Relaxed crystal structures

Ba2Mg2Bi3 (C2/m), relaxed in r2SCAN+rVV10:
{"group": "C2/m", "cell": {"a": 18.401, "b": 4.911, "c": 13.713, "beta": 126.1}, "sites": [["Ba", "4i", 0.1052, 0, 0.4526], ["Ba", "4i", 0.2344, 0, 0.8361], ["Mg", "4i", 0.0852, 0, 0.1536], ["Mg", "4i", 0.4641, 0, 0.1851], ["Bi", "4i", 0.1131, 0, 0.9614], ["Bi", "4i", 0.3437, 0, 0.6944], ["Bi", "4i", 0.4202, 0, 0.3686]]}

K8Mg8IrBi7 (P4mm), relaxed in r2SCAN+rVV10:
{"group": "P4mm", "cell": {"a": 9.634, "c": 8.27}, "sites": [["Ir", "1a", 0, 0, 0.1741], ["Bi", "2c", 0.5, 0, 0.2094], ["Bi", "1b", 0.5, 0.5, 0.2079], ["Bi", "4d", 0.2487, 0.2487, 0.7923], ["Mg", "4e", 0.2319, 0, 0.0053], ["Mg", "4f", 0.248, 0.5, 0], ["K", "4d", 0.2452, 0.2452, 0.3473], ["K", "1a", 0, 0, 0.6336], ["K", "2c", 0.5, 0, 0.653], ["K", "1b", 0.5, 0.5, 0.6475]]}

Na4Mg4RhBi3 (C2/m), relaxed in r2SCAN:
{"group": "C2/m", "cell": {"a": 12.945, "b": 12.992, "c": 7.715, "beta": 90.19}, "sites": [["Rh", "4i", 0.1207, 0, 0.198], ["Bi", "4i", 0.6278, 0, 0.2303], ["Bi", "8j", 0.3754, 0.2514, 0.2401], ["Mg", "4g", 0, 0.1119, 0], ["Mg", "4g", 0, 0.3726, 0], ["Mg", "8j", 0.2391, 0.1177, 0.0119], ["Na", "4i", 0.8761, 0, 0.3573], ["Na", "4i", 0.3733, 0, 0.3525], ["Na", "8j", 0.1255, 0.2495, 0.3453]]}

K8Mg8RhBi7 (P4mm), relaxed in r2SCAN+rVV10:
{"group": "P4mm", "cell": {"a": 9.641, "c": 8.29}, "sites": [["Rh", "1a", 0, 0, 0.1747], ["Bi", "2c", 0.5, 0, 0.2094], ["Bi", "1b", 0.5, 0.5, 0.2064], ["Bi", "4d", 0.2488, 0.2488, 0.7922], ["Mg", "4e", 0.2319, 0, 0.0055], ["Mg", "4f", 0.2477, 0.5, -0.0008], ["K", "4d", 0.2477, 0.2477, 0.3481], ["K", "1a", 0, 0, 0.6391], ["K", "2c", 0.5, 0, 0.6529], ["K", "1b", 0.5, 0.5, 0.6479]]}

Na17CaMg18RhBi17 (P4mm), relaxed in r2SCAN+rVV10:
{"group": "P4mm", "cell": {"a": 13.959, "c": 7.754}, "sites": [["Rh", "1a", 0, 0, 0.213], ["Bi", "4e", 0.3304, 0, 0.2355], ["Bi", "4d", 0.3323, 0.3323, 0.2301], ["Bi", "4d", 0.1648, 0.1648, 0.7644], ["Bi", "4f", 0.1657, 0.5, 0.7658], ["Bi", "1b", 0.5, 0.5, 0.7633], ["Mg", "4e", 0.1527, 0, 0.0169], ["Mg", "2c", 0.5, 0, -0.0012], ["Mg", "8g", 0.1646, 0.3317, -0.0017], ["Mg", "4f", 0.3329, 0.5, -0.0022], ["Na", "4d", 0.1621, 0.1621, 0.3507], ["Na", "4f", 0.1675, 0.5, 0.3529], ["Na", "1b", 0.5, 0.5, 0.3499], ["Ca", "1a", 0, 0, 0.6527], ["Na", "4e", 0.3304, 0, 0.649], ["Na", "4d", 0.3326, 0.3326, 0.6438]]}

Na17CaMg18IrBi17 (P4mm), relaxed in r2SCAN+rVV10:
{"group": "P4mm", "cell": {"a": 13.959, "c": 7.737}, "sites": [["Ir", "1a", 0, 0, 0.2162], ["Bi", "4e", 0.3306, 0, 0.2358], ["Bi", "4d", 0.3321, 0.3321, 0.2303], ["Bi", "4d", 0.1643, 0.1643, 0.7647], ["Bi", "4f", 0.1658, 0.5, 0.7656], ["Bi", "1b", 0.5, 0.5, 0.7632], ["Mg", "4e", 0.1524, 0, 0.0178], ["Mg", "2c", 0.5, 0, -0.0014], ["Mg", "8g", 0.1646, 0.3316, -0.0017], ["Mg", "4f", 0.3329, 0.5, -0.0019], ["Na", "4d", 0.1601, 0.1601, 0.3497], ["Na", "4f", 0.1676, 0.5, 0.3527], ["Na", "1b", 0.5, 0.5, 0.3498], ["Ca", "1a", 0, 0, 0.6423], ["Na", "4e", 0.3305, 0, 0.6492], ["Na", "4d", 0.3324, 0.3324, 0.644]]}

Rb4Mg4RhBi3 (C2/m), relaxed in r2SCAN:
{"group": "C2/m", "cell": {"a": 13.734, "b": 13.766, "c": 8.683, "beta": 90.13}, "sites": [["Rh", "4i", 0.1217, 0, 0.1596], ["Bi", "4i", 0.6266, 0, 0.1963], ["Bi", "8j", 0.3749, 0.2498, 0.1953], ["Mg", "4g", 0, 0.111, 0], ["Mg", "4g", 0, 0.3742, 0], ["Mg", "8j", 0.2391, 0.1163, 0.0042], ["Rb", "4i", 0.8809, 0, 0.351], ["Rb", "4i", 0.3706, 0, 0.351], ["Rb", "8j", 0.1251, 0.2438, 0.3448]]}

Na17BaMg18RhBi17 (Cm), relaxed in r2SCAN+rVV10:
{"group": "Cm", "cell": {"a": 19.75, "b": 19.884, "c": 7.808, "beta": 90.18}, "sites": [["Rh", "2a", 0.006, 0, 0.1971], ["Bi", "4b", 0.1646, 0.1695, 0.2261], ["Bi", "4b", 0.8363, 0.1642, 0.2336], ["Bi", "2a", 0.3321, 0, 0.2335], ["Bi", "2a", 0.6672, 0, 0.234], ["Bi", "4b", 0, 0.333, 0.2307], ["Bi", "2a", 0.1708, 0, 0.7744], ["Bi", "2a", 0.8334, 0, 0.7714], ["Bi", "4b", -0.001, 0.1683, 0.7585], ["Bi", "4b", 0.333, 0.1681, 0.7678], ["Bi", "4b", 0.6671, 0.1646, 0.7668], ["Bi", "2a", 0.4991, 0, 0.7672], ["Mg", "4b", 0.0749, 0.0786, -0.0136], ["Mg", "4b", 0.9245, 0.0769, 0.0079], ["Mg", "4b", 0.2507, 0.2527, -0.0028], ["Mg", "4b", 0.2507, 0.0858, 0.9993], ["Mg", "4b", 0.7516, 0.0824, 0.0025], ["Mg", "4b", 0.0821, 0.251, -0.0078], ["Mg", "4b", 0.9171, 0.2484, -0.0012], ["Mg", "4b", 0.4165, 0.0837, 0], ["Mg", "4b", 0.5833, 0.0827, 0.0006], ["Ba", "2a", 0.1452, 0, 0.3401], ["Na", "2a", 0.8416, 0, 0.3541], ["Na", "4b", -0.0003, 0.1612, 0.3472], ["Na", "4b", 0.334, 0.1683, 0.3541], ["Na", "4b", 0.6666, 0.1647, 0.3533], ["Na", "2a", 0.5003, 0, 0.3534], ["Na", "2a", 0.9892, 0, 0.6373], ["Na", "4b", 0.1662, 0.1714, 0.6479], ["Na", "4b", 0.8347, 0.1637, 0.648], ["Na", "2a", 0.3344, 0, 0.6467], ["Na", "2a", 0.6675, 0, 0.6464], ["Na", "4b", -0.0003, 0.3336, 0.6432]]}

Na4Mg4RuBi3 (P-1), relaxed in r2SCAN:
{"group": "P-1", "cell": {"a": 7.798, "b": 9.032, "c": 9.289, "alpha": 89.53, "beta": 89.88, "gamma": 89.69}, "sites": [["Na", "2i", 0.146, 0.1291, 0.3766], ["Na", "2i", 0.1466, 0.6288, 0.8736], ["Na", "2i", 0.1507, 0.1228, 0.871], ["Na", "2i", 0.1522, 0.627, 0.3785], ["Mg", "2i", 0.4801, 0.3801, 0.3582], ["Mg", "2i", 0.4865, 0.3881, 0.8875], ["Mg", "2i", 0.4943, 0.1451, 0.1226], ["Mg", "2i", 0.4991, 0.128, 0.6272], ["Ru", "2i", 0.2807, 0.3843, 0.1217], ["Bi", "2i", 0.259, 0.3786, 0.6286], ["Bi", "2i", 0.2625, 0.8756, 0.1248], ["Bi", "2i", 0.2716, 0.8718, 0.6258]]}

Na18Mg18RhSnBi16 (P4mm), relaxed in r2SCAN+rVV10:
{"group": "P4mm", "cell": {"a": 13.934, "c": 7.776}, "sites": [["Rh", "1a", 0, 0, 0.1956], ["Bi", "4e", 0.3296, 0, 0.2361], ["Bi", "4d", 0.3318, 0.3318, 0.2336], ["Bi", "4d", 0.1656, 0.1656, 0.764], ["Bi", "4f", 0.1654, 0.5, 0.7681], ["Sn", "1b", 0.5, 0.5, 0.7645], ["Mg", "4e", 0.1546, 0, 0.0079], ["Mg", "2c", 0.5, 0, 0.0032], ["Mg", "8g", 0.1656, 0.3316, -0.0019], ["Mg", "4f", 0.3366, 0.5, -0.0016], ["Na", "4d", 0.1651, 0.1651, 0.3509], ["Na", "4f", 0.1683, 0.5, 0.3545], ["Na", "1b", 0.5, 0.5, 0.3582], ["Na", "1a", 0, 0, 0.6425], ["Na", "4e", 0.3301, 0, 0.6492], ["Na", "4d", 0.3364, 0.3364, 0.646]]}

Na4Mg4CoBi3 (C2/m), relaxed in r2SCAN:
{"group": "C2/m", "cell": {"a": 13.016, "b": 13.133, "c": 7.802, "beta": 89.53}, "sites": [["Co", "4i", 0.1154, 0, 0.209], ["Bi", "4i", 0.6266, 0, 0.2297], ["Bi", "8j", 0.3747, 0.2505, 0.2376], ["Mg", "4g", 0, 0.118, 0], ["Mg", "4g", 0, 0.3737, 0], ["Mg", "8j", 0.2427, 0.1206, 0.0083], ["Na", "4i", 0.8758, 0, 0.3547], ["Na", "4i", 0.3712, 0, 0.3534], ["Na", "8j", 0.1247, 0.2496, 0.3493]]}

Na18Ca2Mg20RhBi19 (P4), relaxed in r2SCAN+rVV10:
{"group": "P4", "cell": {"a": 14.755, "c": 7.744}, "sites": [["Rh", "1a", 0, 0, 0.2216], ["Bi", "4d", 0.3001, 0.9003, 0.2322], ["Bi", "4d", 0.3974, 0.198, 0.2328], ["Bi", "1b", 0.5, 0.5, 0.2423], ["Bi", "4d", 0.1971, 0.1001, 0.7644], ["Bi", "2c", 0, 0.5, 0.7641], ["Bi", "4d", 0.3029, 0.4025, 0.7685], ["Mg", "4d", 0.1358, 0.9552, 0.024], ["Mg", "4d", 0.3467, 0.0483, 0.9964], ["Mg", "4d", 0.2466, 0.2482, 0.9988], ["Mg", "4d", 0.4519, 0.8512, 0.9996], ["Mg", "4d", 0.4482, 0.3477, 0.0101], ["Na", "4d", 0.1878, 0.0946, 0.3509], ["Na", "2c", 0, 0.5, 0.3517], ["Na", "4d", 0.2935, 0.3976, 0.354], ["Ca", "1a", 0, 0, 0.6441], ["Na", "4d", 0.2946, 0.9043, 0.6472], ["Na", "4d", 0.396, 0.1975, 0.6454], ["Ca", "1b", 0.5, 0.5, 0.6598]]}

Na18LiMg17RhBi17 (Pm), relaxed in r2SCAN+rVV10:
{"group": "Pm", "cell": {"a": 13.949, "b": 13.892, "c": 7.768, "beta": 89.99}, "sites": [["Rh", "1a", 0.9981, 0, 0.2036], ["Bi", "1a", 0.3295, 0, 0.2376], ["Bi", "1a", 0.6688, 0, 0.2377], ["Bi", "2c", 0.0006, 0.3289, 0.235], ["Bi", "2c", 0.3319, 0.3322, 0.2312], ["Bi", "2c", 0.6679, 0.3321, 0.233], ["Bi", "2c", 0.165, 0.1642, 0.762], ["Bi", "2c", 0.4998, 0.1653, 0.7679], ["Bi", "2c", 0.8349, 0.1642, 0.7653], ["Bi", "1b", 0.1656, 0.5, 0.7658], ["Bi", "1b", 0.5002, 0.5, 0.7647], ["Bi", "1b", 0.8347, 0.5, 0.7672], ["Li", "1a", 0.158, 0, 0.0083], ["Mg", "1a", 0.4986, 0, 0.0056], ["Mg", "1a", 0.8459, 0, 0.0171], ["Mg", "2c", 0.1647, 0.33, 0.9955], ["Mg", "2c", 0.4998, 0.3322, -0.0004], ["Mg", "2c", 0.8359, 0.3303, 0.9986], ["Mg", "2c", 0.0036, 0.1498, 0.0086], ["Mg", "2c", 0.3288, 0.1623, 0.997], ["Mg", "2c", 0.6685, 0.1643, 0.9987], ["Mg", "1b", 0.0003, 0.5, 0.0015], ["Mg", "1b", 0.3324, 0.5, -0.0027], ["Mg", "1b", 0.6676, 0.5, -0.0009], ["Na", "2c", 0.1633, 0.1599, 0.3472], ["Na", "2c", 0.498, 0.1641, 0.3553], ["Na", "2c", 0.842, 0.1572, 0.3499], ["Na", "1b", 0.1657, 0.5, 0.353], ["Na", "1b", 0.4998, 0.5, 0.3526], ["Na", "1b", 0.8347, 0.5, 0.3546], ["Na", "1a", 0.0018, 0, 0.6433], ["Na", "1a", 0.3288, 0, 0.649], ["Na", "1a", 0.6695, 0, 0.6501], ["Na", "2c", 0.0011, 0.3283, 0.6479], ["Na", "2c", 0.3304, 0.33, 0.6446], ["Na", "2c", 0.6686, 0.3308, 0.6455]]}

Na18LiSr2Mg19RhBi19 (P1), relaxed in r2SCAN+rVV10:
{"group": "P1", "cell": {"a": 14.784, "b": 14.767, "c": 7.771, "alpha": 90.04, "beta": 89.87, "gamma": 90.04}, "sites": [["Rh", "1a", 0.9996, -0.0002, 0.2116], ["Bi", "1a", 0.2975, 0.9011, 0.2358], ["Bi", "1a", 0.098, 0.2949, 0.2322], ["Bi", "1a", 0.7018, 0.0989, 0.233], ["Bi", "1a", 0.9028, 0.704, 0.2316], ["Bi", "1a", 0.3984, 0.1982, 0.2335], ["Bi", "1a", 0.8024, 0.399, 0.2325], ["Bi", "1a", 0.603, 0.8022, 0.2331], ["Bi", "1a", 0.1975, 0.6003, 0.2334], ["Bi", "1a", 0.5003, 0.5006, 0.2267], ["Bi", "1a", 0.1994, 0.1004, 0.7653], ["Bi", "1a", 0.8986, 0.1993, 0.7629], ["Bi", "1a", 0.8001, 0.8992, 0.7626], ["Bi", "1a", 0.1009, 0.8002, 0.7653], ["Bi", "1a", 0.0005, 0.4986, 0.7661], ["Bi", "1a", 0.4995, -0.0001, 0.7678], ["Bi", "1a", 0.2998, 0.401, 0.7699], ["Bi", "1a", 0.5994, 0.2995, 0.7695], ["Bi", "1a", 0.7014, 0.5997, 0.7688], ["Bi", "1a", 0.4007, 0.7012, 0.7711], ["Li", "1a", 0.1419, 0.9529, 0.0107], ["Mg", "1a", 0.0471, 0.1322, 0.0137], ["Mg", "1a", 0.8636, 0.0447, 0.0187], ["Mg", "1a", 0.9592, 0.8651, 0.0136], ["Mg", "1a", 0.345, 0.0473, 0.9989], ["Mg", "1a", 0.9515, 0.3462, 0.9962], ["Mg", "1a", 0.6523, 0.9514, 0.9963], ["Mg", "1a", 0.0497, 0.6523, 0.9952], ["Mg", "1a", 0.2469, 0.2469, 0.9983], ["Mg", "1a", 0.752, 0.2467, 0.999], ["Mg", "1a", 0.7545, 0.7528, 0.9989], ["Mg", "1a", 0.2468, 0.7554, 1.0017], ["Mg", "1a", 0.45, 0.8526, 0.0056], ["Mg", "1a", 0.1478, 0.4495, 0.0013], ["Mg", "1a", 0.5486, 0.1476, 0.0015], ["Mg", "1a", 0.853, 0.5498, 0.0003], ["Mg", "1a", 0.4479, 0.3462, 0.0063], ["Mg", "1a", 0.6545, 0.4485, 0.0056], ["Mg", "1a", 0.5525, 0.6548, 0.0059], ["Mg", "1a", 0.3458, 0.5526, 0.0065], ["Na", "1a", 0.1936, 0.0927, 0.3453], ["Na", "1a", 0.9038, 0.1901, 0.3453], ["Na", "1a", 0.8092, 0.9043, 0.3451], ["Na", "1a", 0.0997, 0.8093, 0.3454], ["Na", "1a", 0.0005, 0.4995, 0.3537], ["Na", "1a", 0.4972, -0.0016, 0.3553], ["Na", "1a", 0.2917, 0.3954, 0.3528], ["Na", "1a", 0.6033, 0.2927, 0.3525], ["Na", "1a", 0.7088, 0.6052, 0.3521], ["Na", "1a", 0.3956, 0.71, 0.3542], ["Na", "1a", 0.2939, 0.9038, 0.6502], ["Na", "1a", 0.0975, 0.2928, 0.6475], ["Na", "1a", 0.7041, 0.096, 0.648], ["Na", "1a", 0.9063, 0.7054, 0.647], ["Na", "1a", 0.3954, 0.1964, 0.6464], ["Na", "1a", 0.8032, 0.3969, 0.6451], ["Na", "1a", 0.6024, 0.8035, 0.646], ["Na", "1a", 0.1967, 0.6039, 0.6463], ["Sr", "1a", 0.0016, 0.9992, 0.6376], ["Sr", "1a", 0.5002, 0.5007, 0.6528]]}

Na26Li2Mg24RhBi25 (P2), relaxed in r2SCAN:
{"group": "P2", "cell": {"a": 16.835, "b": 7.818, "c": 16.869, "beta": 89.7}, "sites": [["Rh", "1a", 0, 0.2091, 0], ["Bi", "2e", 0.2242, 0.2341, 0.8506], ["Bi", "2e", 0.1513, 0.2305, 0.2266], ["Bi", "2e", 0.3833, 0.2298, 0.0768], ["Bi", "2e", 0.9244, 0.2293, 0.3829], ["Bi", "2e", 0.4599, 0.2343, 0.6934], ["Bi", "2e", 0.3067, 0.2338, 0.4607], ["Bi", "2e", 0.1898, 0.7631, 0.0392], ["Bi", "2e", 0.963, 0.763, 0.19], ["Bi", "2e", 0.4218, 0.7698, 0.885], ["Bi", "2e", 0.1162, 0.7675, 0.4236], ["Bi", "2e", 0.3467, 0.7689, 0.2698], ["Bi", "2e", 0.7314, 0.7707, 0.3446], ["Bi", "1d", 0.5, 0.7713, 0.5], ["Li", "2e", 0.1113, -0.0099, 0.9259], ["Mg", "2e", 0.0692, 0.0048, 0.1035], ["Mg", "2e", 0.3021, 0.9975, 0.9621], ["Mg", "2e", 0.0389, 0.9925, 0.3044], ["Mg", "2e", 0.2663, 0.9932, 0.1527], ["Mg", "2e", 0.849, 0.9979, 0.2638], ["Mg", "2e", 0.3431, 0.0036, 0.7717], ["Mg", "2e", 0.23, 0.0004, 0.3451], ["Mg", "1c", 0.5, -0.001, 0], ["Mg", "1b", 0, -0.0014, 0.5], ["Mg", "2e", 0.4619, 0.0009, 0.1918], ["Mg", "2e", 0.8085, 0, 0.4603], ["Mg", "2e", 0.4233, 0.0021, 0.3841], ["Mg", "2e", 0.6164, 0.0031, 0.4225], ["Na", "2e", 0.1884, 0.3488, 0.0378], ["Na", "2e", 0.9628, 0.3486, 0.188], ["Na", "2e", 0.4189, 0.3553, 0.8858], ["Na", "2e", 0.1143, 0.3536, 0.4217], ["Na", "2e", 0.3445, 0.3547, 0.2672], ["Na", "2e", 0.734, 0.3559, 0.3415], ["Na", "1d", 0.5, 0.3566, 0.5], ["Na", "1a", 0, 0.6429, 0], ["Na", "2e", 0.2257, 0.6477, 0.8501], ["Na", "2e", 0.1512, 0.6453, 0.2268], ["Na", "2e", 0.3813, 0.6452, 0.0765], ["Na", "2e", 0.9246, 0.6446, 0.3807], ["Na", "2e", 0.4603, 0.6485, 0.6937], ["Na", "2e", 0.3071, 0.6476, 0.462]]}

Na26Li2Mg24RhBi25 (P2), relaxed in r2SCAN+rVV10:
{"group": "P2", "cell": {"a": 16.745, "b": 7.774, "c": 16.782, "beta": 89.68}, "sites": [["Rh", "1a", 0, 0.2117, 0], ["Bi", "2e", 0.2239, 0.2356, 0.8508], ["Bi", "2e", 0.1514, 0.232, 0.2267], ["Bi", "2e", 0.3833, 0.2314, 0.0768], ["Bi", "2e", 0.9245, 0.2309, 0.3828], ["Bi", "2e", 0.4598, 0.236, 0.6934], ["Bi", "2e", 0.3067, 0.2355, 0.4608], ["Bi", "2e", 0.1896, 0.7617, 0.0391], ["Bi", "2e", 0.963, 0.7615, 0.1898], ["Bi", "2e", 0.4218, 0.7682, 0.885], ["Bi", "2e", 0.1162, 0.7659, 0.4237], ["Bi", "2e", 0.3467, 0.7673, 0.2698], ["Bi", "2e", 0.7314, 0.7691, 0.3446], ["Bi", "1d", 0.5, 0.7698, 0.5], ["Li", "2e", 0.1111, 0.9906, 0.9261], ["Mg", "2e", 0.069, 0.0053, 0.1034], ["Mg", "2e", 0.302, 0.9976, 0.9621], ["Mg", "2e", 0.039, 0.9923, 0.3043], ["Mg", "2e", 0.2662, 0.993, 0.1527], ["Mg", "2e", 0.849, 0.9979, 0.2636], ["Mg", "2e", 0.343, 0.0036, 0.7717], ["Mg", "2e", 0.23, 0.0005, 0.3451], ["Mg", "1c", 0.5, 0.999, 0], ["Mg", "1b", 0, 0.9987, 0.5], ["Mg", "2e", 0.4619, 0.001, 0.1917], ["Mg", "2e", 0.8085, -0.0001, 0.4602], ["Mg", "2e", 0.4233, 0.0022, 0.3841], ["Mg", "2e", 0.6164, 0.0031, 0.4224], ["Na", "2e", 0.1879, 0.3487, 0.0379], ["Na", "2e", 0.963, 0.3485, 0.1876], ["Na", "2e", 0.419, 0.3551, 0.8859], ["Na", "2e", 0.1143, 0.3533, 0.4218], ["Na", "2e", 0.3445, 0.3545, 0.2672], ["Na", "2e", 0.7341, 0.3557, 0.3416], ["Na", "1d", 0.5, 0.3565, 0.5], ["Na", "1a", 0, 0.6397, 0], ["Na", "2e", 0.2259, 0.6479, 0.85], ["Na", "2e", 0.1514, 0.6454, 0.2272], ["Na", "2e", 0.3814, 0.6453, 0.0765], ["Na", "2e", 0.9245, 0.6447, 0.3808], ["Na", "2e", 0.4604, 0.6488, 0.6936], ["Na", "2e", 0.3072, 0.6479, 0.4621]]}

Na26Li2Mg24RhBi25 (P4), relaxed in r2SCAN+rVV10:
{"group": "P4", "cell": {"a": 16.741, "c": 7.781}, "sites": [["Rh", "1a", 0, 0, 0.1954], ["Bi", "4d", 0.2277, 0.8492, 0.2338], ["Bi", "4d", 0.3837, 0.0761, 0.2337], ["Bi", "4d", 0.4596, 0.6933, 0.2334], ["Bi", "4d", 0.1909, 0.0385, 0.7633], ["Bi", "4d", 0.4224, 0.8847, 0.7639], ["Bi", "4d", 0.3469, 0.2677, 0.7674], ["Bi", "1b", 0.5, 0.5, 0.767], ["Mg", "4d", 0.1072, 0.9292, 0.0089], ["Mg", "4d", 0.3086, 0.9623, 0.996], ["Mg", "4d", 0.2677, 0.1525, 0.9992], ["Mg", "4d", 0.3449, 0.7704, -0.0031], ["Li", "2c", 0, 0.5, -0.0027], ["Mg", "4d", 0.4627, 0.1883, 0.0002], ["Mg", "4d", 0.4237, 0.3831, 0.0003], ["Na", "4d", 0.1913, 0.0389, 0.35], ["Na", "4d", 0.4235, 0.8873, 0.3514], ["Na", "4d", 0.3455, 0.2657, 0.3543], ["Na", "1b", 0.5, 0.5, 0.3546], ["Na", "1a", 0, 0, 0.6405], ["Na", "4d", 0.2303, 0.8476, 0.6474], ["Na", "4d", 0.3861, 0.0748, 0.647], ["Na", "4d", 0.4596, 0.6947, 0.6458]]}

Na26Mg26RhBi25 (P4), no spin, relaxed in r2SCAN+rVV10:
{"group": "P4", "cell": {"a": 16.911, "c": 7.748}, "sites": [["Rh", "1a", 0, 0, 0.9329], ["Bi", "4d", 0.2314, 0.8457, 0.241], ["Bi", "4d", 0.3858, 0.0771, 0.2294], ["Bi", "4d", 0.4608, 0.6925, 0.2333], ["Bi", "4d", 0.1868, 0.0374, 0.769], ["Bi", "4d", 0.4224, 0.8842, 0.767], ["Bi", "4d", 0.3458, 0.2694, 0.768], ["Bi", "1b", 0.5, 0.5, 0.7679], ["Mg", "4d", 0.1149, 0.9234, 1.0271], ["Mg", "4d", 0.306, 0.9617, 0.9961], ["Mg", "4d", 0.2678, 0.153, 0.9964], ["Mg", "4d", 0.3458, 0.7693, 1.0002], ["Mg", "2c", 0, 0.5, 0.9965], ["Mg", "4d", 0.4618, 0.1928, -0.0014], ["Mg", "4d", 0.4233, 0.3845, 0.0005], ["Na", "4d", 0.208, 0.0416, 0.3614], ["Na", "4d", 0.423, 0.8854, 0.3533], ["Na", "4d", 0.3468, 0.2685, 0.354], ["Na", "1b", 0.5, 0.5, 0.3538], ["Na", "1a", 0, 0, 0.5631], ["Na", "4d", 0.2276, 0.8482, 0.6534], ["Na", "4d", 0.3844, 0.0771, 0.6473], ["Na", "4d", 0.461, 0.6922, 0.647]]}

Na17CaMg18RhBi17 (Cm), relaxed in r2SCAN+rVV10:
{"group": "Cm", "cell": {"a": 19.71, "b": 19.762, "c": 7.772, "beta": 90.1}, "sites": [["Rh", "2a", 0.0073, 0, 0.1976], ["Bi", "4b", 0.1639, 0.1628, 0.2291], ["Bi", "4b", 0.8356, 0.1641, 0.2355], ["Bi", "2a", 0.328, 0, 0.2305], ["Bi", "2a", 0.667, 0, 0.2346], ["Bi", "4b", -0.0004, 0.3328, 0.2343], ["Bi", "2a", 0.1682, 0, 0.7482], ["Bi", "2a", 0.8334, 0, 0.7674], ["Bi", "4b", 0.999, 0.1684, 0.76], ["Bi", "4b", 0.3331, 0.1682, 0.7665], ["Bi", "4b", 0.6667, 0.1666, 0.7697], ["Bi", "2a", 0.4988, 0, 0.7682], ["Mg", "4b", 0.0757, 0.0766, 0.987], ["Mg", "4b", 0.9251, 0.0766, 0.0043], ["Mg", "4b", 0.2504, 0.2507, -0.0003], ["Mg", "4b", 0.2485, 0.0837, 0.988], ["Mg", "4b", 0.7516, 0.0827, 0.001], ["Mg", "4b", 0.0817, 0.2489, 0.9978], ["Mg", "4b", 0.917, 0.2482, 1.0007], ["Mg", "4b", 0.4155, 0.084, 0.0011], ["Mg", "4b", 0.5829, 0.0834, 0.0021], ["Ca", "2a", 0.1501, 0, 0.3321], ["Na", "2a", 0.8376, 0, 0.353], ["Na", "4b", 0.0002, 0.1564, 0.3489], ["Na", "4b", 0.3332, 0.1674, 0.3536], ["Na", "4b", 0.6662, 0.1654, 0.3553], ["Na", "2a", 0.5001, 0, 0.3542], ["Na", "2a", 0.9956, 0, 0.6296], ["Na", "4b", 0.1648, 0.1686, 0.6456], ["Na", "4b", 0.8347, 0.1643, 0.6494], ["Na", "2a", 0.3341, 0, 0.6424], ["Na", "2a", 0.6672, 0, 0.6482], ["Na", "4b", -0.0001, 0.3328, 0.6458]]}

Na17CaMg18RhBi17 (Pmm2), relaxed in r2SCAN+rVV10:
{"group": "Pmm2", "cell": {"a": 14.016, "b": 14.024, "c": 7.736}, "sites": [["Na", "1a", 0, 0, 0], ["Na", "2e", 0.3247, 0, 0.0072], ["Na", "2f", 0.1687, 0.5, 0.2975], ["Na", "2g", 0, 0.3328, 0.0016], ["Na", "2h", 0.5, 0.173, 0.2962], ["Na", "4i", 0.1666, 0.1674, 0.2933], ["Na", "4i", 0.3417, 0.3438, 0.0014], ["Ca", "1c", 0.5, 0, 0.6586], ["Mg", "1b", 0, 0.5, 0.6479], ["Mg", "1d", 0.5, 0.5, 0.2517], ["Mg", "2e", 0.1659, 0, 0.649], ["Mg", "2f", 0.347, 0.5, 0.6633], ["Mg", "2g", 0, 0.1675, 0.6469], ["Mg", "2h", 0.5, 0.3508, 0.6603], ["Mg", "4i", 0.1684, 0.3366, 0.6464], ["Mg", "4i", 0.3332, 0.1726, 0.6464], ["Rh", "1d", 0.5, 0.5, 0.868], ["Bi", "1a", 0, 0, 0.4145], ["Bi", "2e", 0.3288, 0, 0.4136], ["Bi", "2f", 0.1696, 0.5, 0.8844], ["Bi", "2g", 0, 0.3344, 0.415], ["Bi", "2h", 0.5, 0.1796, 0.8873], ["Bi", "4i", 0.1671, 0.1693, 0.8792], ["Bi", "4i", 0.3365, 0.3392, 0.4114]]}
